Relaxed surfaces of Y3ZrO6 (R-3)

Miller indices refer to the conventional cell with roughly a = 9.6 Å, c = 11.3 Å. A slab's termination, or an adsorbate's site, needn't be the most stable one. Unless it was free, the lattice is the bulk crystal's, which may come from another functional.

A (21-31) slab (72 O, 36 Y and 12 Zr atoms), relaxed in r2SCAN+rVV10 with the first 42 atoms held:
120
Lattice="6.601 0 0 -0.4748 14.6103 0 0 0 33.2614" pbc="T T F"
O -0.147 9.541 13.609
O 4.137 11.181 13.693
O 5.214 1.317 13.843
O 3.327 7.407 13.917
O 2.329 3.308 14.101
Y 0.05 2.941 14.342
O 5.777 5.049 14.261
Y 3.442 5.18 14.557
Zr 3.142 1.307 14.694
Y 1.294 8.123 14.653
Y 4.516 9.102 14.735
Y 2.367 12.045 14.831
Y 5.759 14.284 15.045
O 0.032 12.175 15.126
O 3.481 13.917 15.287
O 1.071 1.297 15.544
O 2.483 9.817 15.471
O 1.673 6.043 15.695
O 5.957 7.684 15.778
Zr 6.284 5.668 16.184
O 0.011 3.652 16.589
O 4.295 5.293 16.672
O 4.897 10.039 16.823
O 3.485 1.519 16.897
O 2.012 12.03 17.081
O 5.461 13.772 17.241
Y -0.266 11.663 17.322
Y 3.126 13.902 17.537
Y 1.452 2.235 17.633
Y 4.674 3.214 17.715
Zr 2.826 10.029 17.674
Y 2.525 6.157 17.81
Y 5.918 8.396 18.025
O 0.191 6.287 18.106
O 3.639 8.029 18.267
O 2.641 3.929 18.451
O 0.754 10.02 18.524
O 1.831 0.155 18.675
O 6.115 1.796 18.758
Zr 5.968 14.391 19.163
O -0.305 12.375 19.569
O 3.979 14.016 19.652
O 3.809 4.665 8.212
O 0.588 7.053 8.216
O 5.894 2.028 8.313
O 4.754 13.371 8.347
O 2.64 0.423 8.386
Y 0.378 0.076 8.455
Y 3.694 2.463 8.534
Y 1.89 8.935 8.709
Y 5.16 6.4 8.831
Zr 2.793 13.09 8.798
Y 1.847 5.444 8.96
Y 5.748 11.485 9.153
O -0.001 9.526 9.324
O 3.392 11.081 9.275
O 3.146 7.222 9.353
O 1.877 3.172 9.666
O 0.737 12.967 9.737
O 6.297 4.875 9.864
Zr 6.486 2.847 10.104
O 0.203 0.803 10.625
O 4.46 2.437 10.631
O 3.196 13.363 10.935
O 5.125 7.238 11.056
O 2.201 9.071 11.09
O 5.453 10.912 11.329
Y -0.051 8.856 11.409
Y 3.189 11.068 11.479
Zr 2.984 7.105 11.599
Y 1.161 14.032 11.718
Y 4.881 0.443 11.788
Y 2.688 3.311 11.818
O 0.348 3.375 12.119
Y 6.149 5.536 12.087
O 3.79 5.174 12.31
O 2.843 1.122 12.506
O 0.99 7.139 12.602
O 1.485 11.9 12.693
O 5.803 13.588 12.816
Zr 6.084 11.58 13.197
O 5.009 4.141 19.773
O 3.169 10.218 19.836
O 2.17 6.176 20.054
O 5.712 8.004 20.236
Y -0.165 5.774 20.308
Y 3.371 7.983 20.567
Y 1.115 10.865 20.55
Y 4.364 11.889 20.642
Zr 3.072 4.345 20.698
Y 2.7 0.197 20.821
O 0.389 0.481 21.079
O 3.586 2.165 21.105
Y 5.896 2.479 21.055
O 0.885 4.034 21.333
O 2.311 12.519 21.427
O 1.627 8.926 21.746
O 5.821 10.551 21.75
Zr 6.209 8.495 22.224
O -0.092 6.508 22.498
O 4.236 8.229 22.724
O 4.691 12.93 22.69
O 3.238 4.267 22.795
O 2.401 0.117 23.044
O 5.556 1.866 23.205
Y -0.373 14.394 23.242
Y 4.427 5.98 23.434
Zr 2.616 12.721 23.528
Y 1.224 5.021 23.553
Y 3.177 2.133 23.65
Y 2.369 8.852 23.854
Y 5.588 11.166 23.922
O 0.654 12.536 24.012
O 0.168 9.287 24.057
O 3.33 10.886 24.095
O 2.497 6.701 24.237
O 1.33 2.936 24.39
O 5.866 4.702 24.559
Zr 5.954 2.748 24.983
O 4.135 2.502 25.499

A (21-34) slab (96 O, 48 Y and 16 Zr atoms), relaxed in r2SCAN+rVV10 with the first 58 atoms held:
160
Lattice="6.601 0 0 0.3166 21.0214 0 0 0 30.907" pbc="T T F"
O 3.639 2.088 12.359
O 2.641 10.906 12.411
O 6.612 12.787 12.367
O 5.055 9.536 12.463
Y 2.684 17.529 12.629
O 0.349 17.22 12.722
Y 5.918 2.282 12.753
O 1.831 19.642 12.78
Y 1.294 5.662 12.902
Y 4.516 5.459 13.863
Y 6.493 8.839 14.012
O 4.295 12.5 13.985
O 5.777 14.923 14.043
Y 3.442 14.613 14.136
O 0.754 1.585 14.303
O 3.169 0.216 14.355
Zr 2.826 2.428 14.418
O 6.454 6.521 14.438
O 2.171 9.033 14.406
Zr 6.284 12.939 14.418
O 3.797 16.844 14.43
O 6.115 19.356 14.398
O 4.897 3.271 14.534
O 2.483 4.64 14.481
Y 2.525 11.264 14.7
O 0.191 10.954 14.793
Y 6.076 17.038 14.824
O 1.673 13.377 14.851
Y 1.452 20.418 14.973
Y 4.674 20.215 15.934
Y 6.335 2.573 16.083
O 4.137 6.235 16.056
O 5.619 8.657 16.114
Y 3.284 8.348 16.207
O 3.327 14.972 16.426
O 0.912 16.341 16.374
O 6.296 0.256 16.509
O 2.012 2.768 16.477
Zr 6.126 6.673 16.489
O 3.639 10.578 16.501
O 5.957 13.09 16.469
Zr 2.984 17.184 16.489
O 5.055 18.026 16.604
O 2.641 19.396 16.552
Y 2.367 4.998 16.771
O 6.633 4.689 16.864
O 1.514 7.111 16.922
Y 5.918 10.772 16.895
Y 1.294 14.152 17.044
Y 4.516 13.949 18.005
O 4.295 20.99 18.127
O 5.461 2.391 18.185
Y 6.493 17.329 18.154
Y 3.126 2.082 18.278
O 0.754 10.075 18.445
O 5.798 6.824 18.54
O 3.169 8.706 18.497
O 2.171 17.523 18.548
O 5.612 12.816 7.819
Y 4.509 3.045 7.853
Y 0.205 6.639 7.852
O 4.179 10.489 7.922
Y 3.389 12.561 8.006
O 4.945 1.001 8.131
Zr 6.146 10.895 8.132
O 6.325 4.489 8.165
O 1.388 20.451 8.222
O 3.662 14.765 8.347
O 3.61 19.058 8.288
O 2.212 6.974 8.434
O 0.17 8.871 8.399
O 6.36 16.981 8.385
O 2.656 2.242 8.474
Zr 3.05 0.11 8.63
O 1.596 11.367 8.598
Y 5.943 14.894 8.608
Y 2.495 9.201 8.654
Y 1.496 18.352 8.663
Y 6.393 0.357 9.703
Y 4.808 18.053 9.696
O 5.73 6.55 9.822
O 4.189 4.093 9.854
O 1.03 14.311 10.027
Y 3.389 6.196 10.073
Zr 6.23 4.5 10.203
O 5.998 10.945 10.178
Zr 3.019 15.038 10.215
O 2.684 17.078 10.238
O 3.762 8.45 10.33
O 6.772 19.065 10.287
O 3.419 12.844 10.363
O 2.025 0.557 10.46
O 0.065 2.534 10.572
Y 2.425 2.776 10.6
Y 6.084 8.625 10.61
O 5.042 15.488 10.62
O 1.611 4.955 10.751
Y 1.399 11.888 10.795
Y 4.674 11.665 11.803
O 4.464 18.674 11.939
O 5.667 0.182 12.029
Y 6.733 15.138 11.96
Y 3.638 20.871 12.036
Zr 2.786 8.818 12.13
O 0.873 7.878 12.222
O 5.903 4.676 12.306
O 2.42 15.224 12.328
Zr 6.455 19.263 12.318
O 3.32 6.626 12.396
O 2.489 12.985 18.511
Zr 5.955 0.348 18.589
O 3.389 4.387 18.579
O 6.508 14.935 18.601
O 4.937 11.733 18.685
Zr 3.024 10.794 18.777
Y 5.678 4.474 18.947
O 6.744 19.43 18.878
Y 2.489 19.762 18.871
O 1.346 0.937 18.968
Y 1.135 7.947 19.104
Y 4.41 7.723 20.112
O 4.198 14.656 20.156
O 0.767 4.123 20.288
Y 6.327 10.987 20.297
Y 3.385 16.835 20.307
O 5.744 17.077 20.335
O 3.784 19.054 20.447
O 2.39 6.767 20.544
O 5.639 0.546 20.62
O 2.048 11.161 20.577
O 3.126 2.533 20.669
Zr 2.79 4.573 20.692
O 6.413 8.667 20.729
Zr 6.18 15.112 20.704
Y 2.42 13.415 20.834
O 4.78 5.3 20.88
O 6.68 13.062 21.085
O 1.62 15.519 21.053
Y 1.002 1.558 21.211
Y 6.017 19.254 21.204
Y 4.314 1.259 22.244
Y 6.467 4.717 22.3
O 4.214 8.244 22.309
Y 3.315 10.411 22.253
Zr 2.759 19.501 22.277
O 3.154 17.369 22.434
O 6.05 2.631 22.523
O 5.64 10.74 22.508
O 3.597 12.637 22.473
O 2.2 0.554 22.619
O 2.147 4.847 22.56
O 6.085 15.122 22.742
O 4.738 20.182 22.685
Zr 6.264 8.717 22.775
O 0.864 18.61 22.776
Y 2.42 7.051 22.901
O 1.631 9.122 22.985
O 0.197 6.795 23.088
Y 5.605 12.972 23.055
Y 1.3 16.566 23.054
